Relaxed structures: Pmc21 ScAlN2(010) [wurtzite (10-10)] on Fm-3m CdO(100)

2 cells of ScAlN2(010) on 3 of CdO(100), with [100] along [011]; the film is strained by +1.2% and +0.2% in the plane and −0.6% along its normal. The learned potential PET-MAD placed the film on the substrate, for up to three pairs of terminations. DFT then relaxed up to 6 Å on each side of the interface, with the rest of the substrate held and the rest of the film rigid, and the same atoms of each slab alone.

The interface (16 Al, 30 Cd, 32 N, 30 O and 16 Sc atoms), relaxed in r2SCAN+rVV10:
124
Lattice="3.3274 0 0 0 9.9822 0 0 0 60.48" pbc="T T F"
Cd 1.665 1.662 7.805
O 0 3.326 7.798
Cd 1.665 4.989 7.805
O 0 6.654 7.798
Cd 1.665 8.317 7.805
O 0 9.981 7.798
O 1.66 1.662 10.141
Cd 3.325 3.325 10.129
O 1.66 4.989 10.141
Cd 3.325 6.652 10.129
O 1.66 8.317 10.141
Cd 3.325 9.98 10.129
O 0 0 12.47
Cd 1.664 1.664 12.47
O 0 3.327 12.47
Cd 1.664 4.991 12.47
O 0 6.655 12.47
Cd 1.664 8.319 12.47
Cd 0 0 14.822
O 1.664 1.664 14.822
Cd 0 3.327 14.822
O 1.664 4.991 14.822
Cd 0 6.655 14.822
O 1.664 8.319 14.822
O 0 0 17.175
Cd 1.664 1.664 17.175
O 0 3.327 17.175
Cd 1.664 4.991 17.175
O 0 6.655 17.175
Cd 1.664 8.319 17.175
Cd 0 0 19.528
O 1.664 1.664 19.528
Cd 0 3.327 19.528
O 1.664 4.991 19.528
Cd 0 6.655 19.528
O 1.664 8.319 19.528
O 0 0 21.881
Cd 1.664 1.664 21.881
O 0 3.327 21.881
Cd 1.664 4.991 21.881
O 0 6.655 21.881
Cd 1.664 8.319 21.881
Cd 0 0 24.234
O 1.664 1.664 24.234
Cd 0 3.327 24.234
O 1.664 4.991 24.234
Cd 0 6.655 24.234
O 1.664 8.319 24.234
Cd 1.647 8.292 26.42
O 3.318 0.147 26.486
O 3.323 6.553 26.55
Cd 1.669 1.717 26.652
Cd 1.678 5.005 26.755
O 0.028 3.339 27.038
O 1.641 8.362 28.542
Cd 3.245 9.857 28.747
Cd 3.273 6.908 28.981
O 1.553 1.277 29.276
Cd 0.421 3.345 29.298
O 1.599 5.328 29.322
Sc 0.998 0.989 31.31
Sc 1.006 5.746 31.37
N 0.865 7.858 31.395
N 0.872 3.095 31.49
Al 2.554 8.395 32.213
N 2.613 0.349 32.341
Al 2.563 3.475 32.376
N 2.62 5.334 32.475
N 2.561 7.87 34.047
N 2.557 2.81 34.103
Al 2.579 0.926 34.157
Al 2.581 5.994 34.204
N 0.912 0.528 35.084
N 0.916 5.546 35.11
Sc 0.901 8.369 35.129
Sc 0.898 3.374 35.152
Sc 0.911 0.876 37.204
N 0.912 3.046 37.246
Sc 0.911 5.867 37.204
N 0.912 8.037 37.246
Al 2.576 3.455 38.164
Al 2.576 8.446 38.164
N 2.576 0.345 38.284
N 2.576 5.337 38.284
N 2.575 2.842 39.928
N 2.575 7.833 39.928
Al 2.576 0.959 40.049
Al 2.576 5.95 40.049
N 0.912 0.554 40.969
Sc 0.911 3.37 41.011
N 0.912 5.545 40.969
Sc 0.911 8.361 41.011
Sc 0.911 0.876 43.084
N 0.912 3.046 43.126
Sc 0.911 5.867 43.084
N 0.912 8.037 43.126
Al 2.576 3.455 44.044
Al 2.576 8.446 44.044
N 2.576 0.345 44.164
N 2.576 5.337 44.164
N 2.575 2.842 45.808
N 2.575 7.833 45.808
Al 2.576 0.959 45.929
Al 2.576 5.95 45.929
N 0.912 0.554 46.849
N 0.912 5.545 46.849
Sc 0.911 3.37 46.891
Sc 0.911 8.361 46.891
Sc 0.911 0.877 48.957
N 0.911 3.04 49
Sc 0.911 5.869 48.957
N 0.911 8.031 49
Al 2.574 3.461 49.892
Al 2.574 8.452 49.892
N 2.574 0.342 50.011
N 2.574 5.333 50.011
N 2.573 2.829 51.674
N 2.573 7.82 51.674
Al 2.573 0.909 51.821
Al 2.573 5.9 51.821
N 0.909 0.454 52.643
N 0.909 5.445 52.643
Sc 0.908 3.414 52.659
Sc 0.908 8.406 52.659

The strained slab of Pmc21 ScAlN2(010) [wurtzite (10-10)] alone (16 Al, 32 N and 16 Sc atoms), relaxed in r2SCAN+rVV10:
64
Lattice="3.3274 0 0 0 9.9822 0 0 0 34.56" pbc="T T F"
Sc 0.905 0.941 6.64
Sc 0.905 5.931 6.64
N 0.905 2.973 6.687
N 0.905 7.963 6.686
Al 2.569 3.438 7.505
Al 2.569 8.429 7.504
N 2.569 0.373 7.641
N 2.569 5.364 7.642
N 2.569 2.875 9.314
N 2.569 7.866 9.313
Al 2.569 1 9.43
Al 2.569 5.992 9.43
N 0.905 0.57 10.327
N 0.905 5.561 10.327
Sc 0.905 3.402 10.371
Sc 0.905 8.394 10.371
Sc 0.907 0.904 12.437
Sc 0.907 5.895 12.437
N 0.908 3.075 12.479
N 0.908 8.066 12.479
Al 2.571 3.483 13.397
Al 2.571 8.474 13.397
N 2.571 0.374 13.517
N 2.571 5.365 13.517
N 2.571 2.87 15.162
N 2.571 7.862 15.162
Al 2.572 0.987 15.283
Al 2.572 5.979 15.283
N 0.908 0.583 16.202
Sc 0.906 3.398 16.244
N 0.908 5.574 16.202
Sc 0.906 8.389 16.244
Sc 0.907 0.904 18.317
Sc 0.907 5.895 18.317
N 0.908 3.075 18.359
N 0.908 8.066 18.359
Al 2.571 3.483 19.277
Al 2.571 8.474 19.277
N 2.571 0.374 19.397
N 2.571 5.365 19.397
N 2.571 2.87 21.042
N 2.571 7.862 21.042
Al 2.572 0.987 21.163
Al 2.572 5.979 21.163
N 0.908 0.583 22.082
Sc 0.906 3.398 22.124
N 0.908 5.574 22.082
Sc 0.906 8.389 22.124
Sc 0.906 0.906 24.19
N 0.906 3.069 24.233
Sc 0.906 5.897 24.19
N 0.906 8.06 24.233
Al 2.569 3.49 25.125
Al 2.569 8.481 25.125
N 2.569 0.371 25.244
N 2.569 5.362 25.244
N 2.568 2.857 26.907
N 2.568 7.848 26.907
Al 2.568 0.937 27.054
Al 2.568 5.928 27.054
N 0.904 0.482 27.876
Sc 0.904 3.443 27.892
N 0.904 5.473 27.876
Sc 0.904 8.434 27.892
